Relaxed surfaces of Nb4AlC2 (Cmcm)

Miller indices refer to the conventional cell with roughly a = 3.3 Å, b = 10.7 Å, c = 11.3 Å. A slab's termination, or an adsorbate's site, needn't be the most stable one. Unless it was free, the lattice is the bulk crystal's, which may come from another functional.

A (130) slab (10 Al, 20 C and 40 Nb atoms), relaxed in r2SCAN:
70
Lattice="7.2332 0 0 0 11.298 0 0 0 25.9421" pbc="T T F"
Al 6.91 8.474 7.158
Nb 4.793 6.834 7.822
Nb 2.319 8.474 7.779
Nb 4.793 10.113 7.822
C 2.671 6.31 7.918
C 2.671 10.637 7.918
C 5.579 0.749 8.283
C 5.579 4.9 8.283
Nb 0.473 5.712 8.312
Nb 0.473 11.235 8.312
Al 1.336 2.825 8.508
Nb 3.495 1.204 8.684
Nb 3.495 4.445 8.684
Nb 5.992 2.825 8.825
Al 4.649 8.474 9.844
Nb 0.046 8.474 9.913
Nb 2.573 6.827 10.12
Nb 2.573 10.12 10.12
C 0.439 6.321 10.337
C 0.439 10.626 10.337
Nb 5.481 0 10.605
Nb 5.481 5.649 10.605
C 3.33 0.729 10.795
C 3.33 4.92 10.795
Nb 1.222 1.267 11.04
Nb 1.222 4.382 11.04
Nb 3.753 2.825 11.145
Al 6.333 2.825 11.402
Al 2.439 8.474 12.212
Nb 0.311 6.841 12.424
Nb 5.056 8.474 12.404
Nb 0.311 10.106 12.424
C 5.438 6.336 12.773
C 5.438 10.611 12.773
Nb 3.272 0 12.971
Nb 3.272 5.649 12.971
C 1.105 0.687 13.169
C 1.105 4.962 13.169
Nb 6.232 1.192 13.518
Nb 1.487 2.825 13.538
Nb 6.232 4.457 13.518
Al 4.105 2.825 13.73
Al 0.21 8.474 14.541
Nb 2.791 8.474 14.797
Nb 5.321 6.916 14.902
Nb 5.321 10.031 14.902
C 3.214 6.378 15.148
C 3.214 10.569 15.148
Nb 1.063 0 15.337
Nb 1.063 5.649 15.337
C 6.104 0.672 15.605
C 6.104 4.977 15.605
Nb 3.971 1.178 15.822
Nb 3.971 4.471 15.822
Nb 6.498 2.825 16.029
Al 1.895 2.825 16.098
Nb 0.551 8.474 17.117
Nb 3.048 6.853 17.259
Nb 3.048 10.094 17.259
Al 5.207 8.474 17.434
Nb 6.071 0.063 17.63
Nb 6.071 5.586 17.63
C 0.964 6.398 17.659
C 0.964 10.549 17.659
C 3.872 0.661 18.024
C 3.872 4.988 18.024
Nb 1.751 1.185 18.121
Nb 1.751 4.464 18.121
Nb 4.224 2.825 18.163
Al 6.867 2.825 18.784

A (001) slab (2 Al, 4 C and 8 Nb atoms), relaxed in r2SCAN with the first 5 atoms held:
14
Lattice="3.2858 0 0 1.6429 5.2941 0 0 0 24.4631" pbc="T T F"
Nb 0 0 10.215
C 3.286 3.852 10.902
Nb 1.643 2.511 11.424
Al 3.286 1.132 13.039
Nb 3.286 4.391 13.039
Al 1.643 3.967 7.095
Nb 1.643 0.736 7.631
Nb 3.286 2.828 8.965
C 1.643 1.456 9.567
Nb 1.643 2.527 14.62
C 3.286 3.858 15.172
Nb 3.286 0.071 15.749
C 1.643 1.406 16.628
Nb 3.286 2.749 16.966

A (023) slab (16 Al, 32 C and 64 Nb atoms), relaxed in r2SCAN:
112
Lattice="6.5716 0 0 1.6429 19.4907 0 0 0 27.055" pbc="T T F"
Nb 3.286 1.709 7.744
Nb 6.573 1.757 7.801
Nb 1.645 16.272 7.754
Nb 3.228 18.956 7.922
Nb 6.633 18.957 7.919
Nb 3.286 5.781 8.372
Nb 6.571 5.763 8.372
C 1.639 7.111 8.556
C 4.933 7.112 8.554
Al 1.669 3.606 8.705
Al 4.903 3.605 8.705
C 3.254 16.952 8.79
C 6.606 16.954 8.786
Al 1.642 13.64 8.87
Al 4.929 13.592 8.942
C 3.288 0.19 9.1
C 1.645 10.113 9.149
C 4.928 10.118 9.146
C 6.572 0.244 9.167
Nb 6.572 8.544 9.184
Nb 3.285 8.554 9.184
Nb 3.286 11.485 9.48
Nb 6.572 11.48 9.474
Nb 4.932 17.688 9.932
Nb 1.644 17.823 10.119
Nb 3.295 15.261 10.217
Nb 6.562 15.265 10.214
Nb 1.664 1 10.523
Nb 4.908 1 10.52
Nb 1.643 6.256 10.685
Nb 4.929 6.254 10.683
Nb 3.286 3.785 10.909
Nb 6.572 3.78 10.887
Nb 1.644 9.932 11.39
Nb 4.928 9.932 11.387
C 3.286 11.383 11.638
C 6.571 11.387 11.623
C 3.286 1.81 11.873
C 6.572 1.8 11.86
Al 3.287 7.886 11.928
Al 6.57 7.887 11.933
Nb 1.643 12.94 11.967
Nb 4.93 12.933 11.98
C 1.639 4.579 12.102
C 4.932 4.578 12.102
Al 3.337 17.967 12.151
Al 6.521 17.962 12.153
C 3.278 14.488 12.266
C 6.579 14.488 12.256
Nb 1.645 15.907 12.62
Nb 4.925 15.872 12.629
Nb 1.638 2.619 13.035
Nb 4.935 2.619 13.032
Nb 6.57 0.111 13.321
Nb 3.288 0.153 13.366
Nb 3.286 5.354 13.535
Nb 6.572 5.353 13.52
Nb 3.287 10.595 13.734
Nb 6.569 10.553 13.689
Nb 1.648 8.088 14.02
Nb 4.923 8.088 14.023
Nb 3.284 14.291 14.435
Nb 6.575 14.325 14.426
C 1.651 15.71 14.789
C 4.922 15.71 14.799
Al 1.592 12.231 14.904
Al 4.979 12.235 14.902
C 1.646 6.128 14.953
C 4.925 6.128 14.953
Al 3.287 2.819 15.122
Al 6.57 2.821 15.127
Nb 3.286 17.257 15.088
Nb 6.571 17.264 15.075
C 3.285 8.906 15.195
C 6.572 8.897 15.182
C 1.643 18.814 15.417
C 4.929 18.81 15.432
Nb 1.642 0.775 15.665
Nb 4.93 0.775 15.668
Nb 6.572 6.921 16.146
Nb 3.285 6.927 16.168
Nb 1.643 4.45 16.37
Nb 4.928 4.453 16.372
Nb 1.622 9.706 16.532
Nb 4.95 9.706 16.536
Nb 1.633 14.937 16.838
Nb 4.938 14.932 16.841
Nb 3.285 12.374 16.936
Nb 6.568 12.51 17.123
Nb 1.643 18.713 17.575
Nb 4.929 18.717 17.581
C 1.641 0.594 17.906
C 4.93 0.589 17.909
Nb 3.285 2.163 17.871
Nb 6.572 2.153 17.871
C 3.286 10.463 17.888
C 6.569 10.517 17.955
Al 6.571 16.605 18.113
Al 3.287 16.557 18.185
C 1.675 13.246 18.265
C 4.894 13.243 18.269
Al 1.617 7.101 18.35
Al 4.954 7.102 18.35
C 1.647 3.596 18.499
C 4.924 3.595 18.501
Nb 3.286 4.944 18.683
Nb 6.571 4.926 18.683
Nb 1.701 11.241 19.133
Nb 4.867 11.24 19.136
Nb 3.284 8.95 19.254
Nb 6.571 8.998 19.311
Nb 3.283 13.925 19.301

A (131) slab (10 Al, 20 C and 40 Nb atoms), relaxed in r2SCAN with the first 27 atoms held:
70
Lattice="7.2332 0 0 2.2389 11.5511 0 0 0 26.3604" pbc="T T F"
Nb 2.755 10.049 11.164
C 7.814 10.675 11.523
Nb 5.713 11.126 11.914
Nb 4.792 5.312 12.094
Al 6.921 6.946 12.174
Nb 5.969 1.138 12.327
Nb 7.75 4.023 12.34
C 2.691 4.741 12.268
C 5.575 3.305 12.412
Nb 2.297 6.908 12.354
Al 1.345 1.1 12.507
Nb 3.474 2.734 12.586
Nb 4.792 8.471 12.767
C 2.691 8.922 13.158
Nb 7.75 9.548 13.516
C 5.575 10.175 13.875
Nb 3.474 10.626 14.266
Nb 2.553 4.811 14.447
Al 4.682 6.446 14.526
C 7.685 4.24 14.62
Nb 3.73 0.638 14.679
Nb 5.511 3.522 14.693
Nb 7.291 6.407 14.706
C 3.336 2.804 14.765
Al 6.339 0.599 14.859
Nb 1.235 2.233 14.938
Nb 2.553 7.97 15.119
Al 4.14 8.048 7.24
C 7.164 5.78 7.537
Nb 2.024 6.345 7.526
Al 5.939 2.236 7.601
C 2.899 4.438 7.583
Nb 3.338 2.469 7.741
Nb 5.02 5.13 7.825
Nb 6.743 7.894 7.847
Nb 0.804 3.849 7.959
Nb 1.978 9.466 8.166
C 7.104 9.947 8.416
Nb 4.934 10.475 8.96
C 2.791 11.159 9.084
Nb 5.688 0.064 9.522
Nb 0.952 1.584 9.841
Nb 7.09 5.781 9.816
C 4.952 5.253 9.945
Nb 4.544 7.417 9.947
Al 1.921 7.477 9.861
Nb 2.753 4.553 10.035
Al 3.545 1.561 10.138
C 7.818 3.769 10.093
Nb 5.691 3.211 10.208
Nb 7.046 8.969 10.467
C 4.921 9.417 10.802
C 7.702 8.436 15.494
Nb 5.537 9.051 15.817
C 3.345 9.724 16.226
Nb 8.414 10.156 16.668
Nb 7.551 4.317 16.786
Nb 3.347 3.02 16.877
Nb 1.525 0.197 17.004
Nb 5.058 5.897 17.022
C 5.467 3.77 17.089
Nb 6.298 1.826 17.171
C 1.178 2.338 17.182
Al 2.49 5.835 17.238
Al 4.105 0.319 17.414
Nb 7.525 7.356 17.364
C 5.469 7.85 17.924
Nb 3.322 8.505 17.921
C 8.339 8.996 18.448
Nb 6.364 9.55 18.716
